Relaxed structures from a DFT study of these cases:
- Hf in place of one Al atom in the top plane of the Al-terminated γ-TiAl(110) surface; indices of the four-atom cell
- Hf in place of one Al atom 2.7 Å below the Al-terminated γ-TiAl(110) surface; indices of the four-atom cell
- Hf in place of one Al atom 5.5 Å below the Al-terminated γ-TiAl(110) surface; indices of the four-atom cell

They can include metastable forms, forms that only their symmetry keeps from distorting, and reference structures, such as a clean host or a free molecule. Many lattices were held, and may come from another functional. Learned potentials proposed many of the starting structures, and made any amorphous part.

A slab (29 Al, 1 Hf and 24 Ti atoms), relaxed in rev-vdW-DF2 with the first 18 atoms held:
54
Lattice="8.5959 0 0 -2.7507 7.9604 0 0 0 24.7" pbc="T T F"
Al 4.298 0 5.5
Al -0.459 1.327 5.5
Al 3.381 2.654 5.5
Al -1.375 3.98 5.5
Al 2.464 5.307 5.5
Al -2.292 6.634 5.5
Ti 1.92 0.663 6.904
Ti 5.759 1.99 6.904
Ti 1.003 3.317 6.904
Ti 4.842 4.644 6.904
Ti 0.086 5.97 6.904
Ti 3.925 7.297 6.904
Al 4.298 0 8.307
Al -0.459 1.327 8.307
Al 3.381 2.654 8.307
Al -1.375 3.98 8.307
Al 2.464 5.307 8.307
Al -2.292 6.634 8.307
Ti 1.921 0.665 9.728
Ti 5.758 1.989 9.728
Ti 1.003 3.318 9.728
Ti 4.844 4.645 9.729
Ti 0.083 5.969 9.729
Ti 3.925 7.297 9.728
Al 4.297 -0.001 11.114
Al -0.459 1.328 11.116
Al 3.382 2.655 11.114
Al -1.376 3.982 11.119
Al 2.464 5.308 11.128
Al -2.292 6.634 11.119
Ti 1.909 0.662 12.508
Ti 5.768 1.995 12.508
Ti 1.003 3.322 12.505
Ti 4.847 4.649 12.517
Ti 0.079 5.967 12.517
Ti 3.924 7.296 12.505
Al 4.293 0.012 13.909
Al -0.46 1.33 13.923
Al 3.384 2.646 13.91
Al -1.376 3.988 13.931
Al 6.302 6.632 13.931
Al 2.463 5.309 13.982
Ti 1.894 0.653 15.333
Ti 5.781 2.008 15.333
Ti 1.047 3.336 15.332
Ti 3.878 7.285 15.332
Ti 4.796 4.633 15.352
Ti 0.128 5.988 15.352
Al 4.284 0.054 16.642
Al -0.46 1.331 16.648
Al 3.392 2.606 16.642
Al -1.306 4.009 16.681
Al 6.229 6.613 16.682
Hf 2.464 5.311 16.886

A slab (29 Al, 1 Hf and 24 Ti atoms), relaxed in rev-vdW-DF2 with the first 18 atoms held:
54
Lattice="8.5959 0 0 -2.7507 7.9604 0 0 0 24.7" pbc="T T F"
Al 4.298 0 5.5
Al -0.459 1.327 5.5
Al 3.381 2.654 5.5
Al -1.375 3.98 5.5
Al 2.464 5.307 5.5
Al -2.292 6.634 5.5
Ti 1.92 0.663 6.904
Ti 5.759 1.99 6.904
Ti 1.003 3.317 6.904
Ti 4.842 4.644 6.904
Ti 0.086 5.97 6.904
Ti 3.925 7.297 6.904
Al 4.298 0 8.307
Al -0.459 1.327 8.307
Al 3.381 2.654 8.307
Al -1.375 3.98 8.307
Al 2.464 5.307 8.307
Al -2.292 6.634 8.307
Ti 1.918 0.657 9.716
Ti 5.777 1.992 9.724
Ti 0.985 3.316 9.724
Ti 4.843 4.651 9.716
Ti 0.088 5.973 9.74
Ti 3.923 7.295 9.74
Al -0.452 1.332 11.121
Al 3.38 2.654 11.103
Al 7.213 3.978 11.121
Al 2.463 5.312 11.139
Al -2.293 6.635 11.116
Al 1.547 7.959 11.139
Ti 1.931 0.652 12.511
Ti 5.743 1.967 12.523
Ti 1.016 3.346 12.523
Ti 4.828 4.662 12.511
Ti 0.042 5.95 12.526
Ti 3.966 7.324 12.526
Al -0.428 1.343 13.959
Hf 3.379 2.659 13.99
Al 7.185 3.975 13.96
Al 2.449 5.357 13.96
Al 6.301 6.639 13.956
Al 1.556 7.92 13.958
Ti 1.918 0.636 15.408
Ti 5.785 1.968 15.408
Ti 0.971 3.353 15.408
Ti 4.838 4.684 15.408
Ti 0.039 5.956 15.412
Ti 3.966 7.325 15.412
Al 4.285 0.032 16.692
Al -0.439 1.341 16.724
Al 7.194 3.981 16.725
Al 2.47 5.29 16.694
Al -2.295 6.642 16.723
Al 3.377 2.661 16.818

A slab (29 Al, 1 Hf and 24 Ti atoms), relaxed in rev-vdW-DF2 with the first 18 atoms held:
54
Lattice="8.5959 0 0 -2.7507 7.9604 0 0 0 24.7" pbc="T T F"
Al 4.298 0 5.5
Al -0.459 1.327 5.5
Al 3.381 2.654 5.5
Al -1.375 3.98 5.5
Al 2.464 5.307 5.5
Al -2.292 6.634 5.5
Ti 1.92 0.663 6.904
Ti 5.759 1.99 6.904
Ti 1.003 3.317 6.904
Ti 4.842 4.644 6.904
Ti 0.086 5.97 6.904
Ti 3.925 7.297 6.904
Al 4.298 0 8.307
Al -0.459 1.327 8.307
Al 3.381 2.654 8.307
Al -1.375 3.98 8.307
Al 2.464 5.307 8.307
Al -2.292 6.634 8.307
Ti 1.939 0.651 9.737
Ti 5.74 1.963 9.743
Ti 1.022 3.345 9.743
Ti 4.823 4.658 9.737
Ti 0.052 5.953 9.741
Ti 3.959 7.316 9.74
Al -0.434 1.345 11.152
Hf 3.38 2.656 11.171
Al 7.194 3.967 11.152
Al 2.45 5.36 11.152
Al -2.293 6.636 11.152
Al 1.56 7.913 11.153
Ti 1.933 0.65 12.583
Ti 5.744 1.968 12.574
Ti 1.016 3.348 12.574
Ti 4.825 4.665 12.584
Ti 0.045 5.954 12.56
Ti 3.964 7.322 12.56
Al 4.296 0.005 13.98
Al -0.452 1.335 13.994
Al 3.379 2.66 14.036
Al 7.212 3.983 13.994
Al 2.462 5.316 13.981
Al -2.294 6.639 14.001
Ti 1.911 0.661 15.445
Ti 5.785 2.002 15.431
Ti 0.975 3.32 15.432
Ti 4.848 4.661 15.444
Ti 0.088 5.983 15.409
Ti 3.921 7.3 15.409
Al 4.302 0.01 16.727
Al 8.135 1.326 16.744
Al 3.38 2.662 16.73
Al -1.377 3.998 16.744
Al 2.458 5.315 16.727
Al -2.294 6.642 16.74
